Relaxed structures: In0.3125Ga0.6875As/Al0.8125Ga0.1875As0.6875Sb0.3125 on GaAs(001)

Each layer is strained to the substrate's lattice, and an alloy is one quasirandom cell.

Bulk Al0.8125Ga0.1875As0.6875Sb0.3125, strained in its (001) plane (13 Al, 11 As, 3 Ga and 5 Sb atoms), relaxed in r2SCAN+rVV10:
32
Lattice="7.9917 0 0 0 7.9917 0 0 0 11.9376" pbc="T T T"
Al 4.004 0.094 0.841
Ga 4.106 3.92 0.752
Al 0.007 0.002 0.939
Al 7.858 3.998 0.857
As 2.028 0.019 2.331
As 5.976 0.013 2.323
Sb 2.021 3.992 2.297
As 5.959 3.975 2.331
Ga 5.972 5.98 3.741
Al 5.987 2.003 3.761
Al 2.015 6.087 3.841
Al 2.002 1.918 3.861
As 4.031 2.005 5.225
As 7.955 2.006 5.216
As 4.026 5.99 5.229
As 7.959 5.989 5.221
Al 4.102 0.001 6.606
Al 7.88 0.015 6.62
Al 4.01 3.995 6.669
Al 7.978 3.98 6.683
Sb 2.008 0.015 8.136
As 5.978 0.029 8.126
As 2.012 3.948 8.102
As 5.981 3.98 8.129
Ga 5.991 6.013 9.51
Al 5.907 1.99 9.595
Al 1.996 5.863 9.588
Al 2.106 2.095 9.712
As 4.045 1.987 11.2
Sb 7.962 1.985 11.193
Sb 4.024 6.007 11.182
Sb 7.96 6.007 11.184

A superlattice of the two layers (19 Al, 42 As, 20 Ga, 9 In and 6 Sb atoms), relaxed in r2SCAN:
96
Lattice="7.9917 0 0 0 7.9917 0 0 0 35.6666" pbc="T T T"
In 0.034 4.027 0.705
Ga 3.967 4.024 0.743
In 0.012 7.961 0.748
In 3.986 7.984 0.788
As 5.914 4.088 2.204
As 2.078 4 2.327
As 1.987 0.006 2.434
As 6.008 7.902 2.353
Ga 2.009 2.022 3.813
In 5.988 2.038 3.788
Ga 2.009 5.977 3.799
Ga 5.982 5.958 3.76
As 4.018 5.984 5.208
As 7.969 5.969 5.197
As 0.084 2.012 5.316
As 3.915 2.003 5.324
Ga 4 4.029 6.673
Ga 7.986 4.027 6.681
Ga 4.001 7.954 6.665
Ga 7.984 7.953 6.673
As 2.001 4.095 8.042
As 5.975 0.001 8.129
As 5.988 3.997 8.111
As 2.011 7.89 8.061
Ga 2.017 5.976 9.545
In 2.019 2.012 9.565
Ga 5.969 2.015 9.569
Ga 5.975 5.981 9.556
As 0.017 5.986 10.909
As 7.896 1.997 11.033
As 3.978 5.908 11.003
As 4.085 2.101 11.128
In 0.007 4.035 12.612
Ga 3.997 4.046 12.608
In 0.025 7.945 12.596
In 3.978 7.961 12.592
As 5.902 4.116 14.123
As 2.093 3.999 14.181
As 5.995 7.871 14.169
As 2.006 0.004 14.272
In 5.983 1.997 15.612
Ga 2.025 2.019 15.658
Ga 2.022 5.978 15.652
Ga 5.972 5.997 15.661
As 0.082 1.988 17.141
As 4.002 6.013 17.109
As 7.987 5.997 17.06
As 3.929 1.972 17.183
Ga 4.046 4.011 18.508
Al 7.923 4.012 18.473
Al 0.021 7.969 18.554
Al 3.98 7.971 18.603
Sb 1.984 4.02 20.05
As 6.002 3.99 19.958
As 1.987 7.967 20.04
As 6.01 7.982 19.988
Al 5.998 2.007 21.4
Ga 6.007 5.968 21.418
Al 1.996 1.899 21.538
Al 1.989 6.094 21.591
As 4.042 2.002 22.881
As 7.947 2.005 22.89
As 4.047 5.986 22.906
As 7.945 5.987 22.952
Al 4.111 0.003 24.277
Al 7.873 0.026 24.313
Al 4.016 3.989 24.343
Al 7.976 3.966 24.376
Sb 2.013 0.016 25.812
As 5.973 0.034 25.811
As 2.016 3.945 25.783
As 5.981 3.976 25.814
Ga 5.994 6.015 27.19
Al 5.908 1.99 27.275
Al 1.991 5.862 27.27
Al 2.103 2.094 27.393
As 4.048 1.991 28.865
Sb 7.957 1.982 28.88
Sb 4.026 6.005 28.858
Sb 7.956 6.013 28.879
Al 4.007 0.104 30.437
Ga 4.117 3.914 30.361
Al 7.836 3.995 30.481
Al 0.001 0.01 30.582
As 2.055 0.041 31.936
Sb 2.023 3.98 31.878
As 5.947 0.028 31.956
As 5.945 3.969 31.976
Al 5.959 1.999 33.428
Ga 5.932 5.993 33.373
Al 2.045 6.08 33.394
Al 2.026 1.936 33.476
As 0.003 6.016 34.705
As 7.979 1.979 34.789
As 4.002 2.077 34.912
As 3.977 5.935 34.87
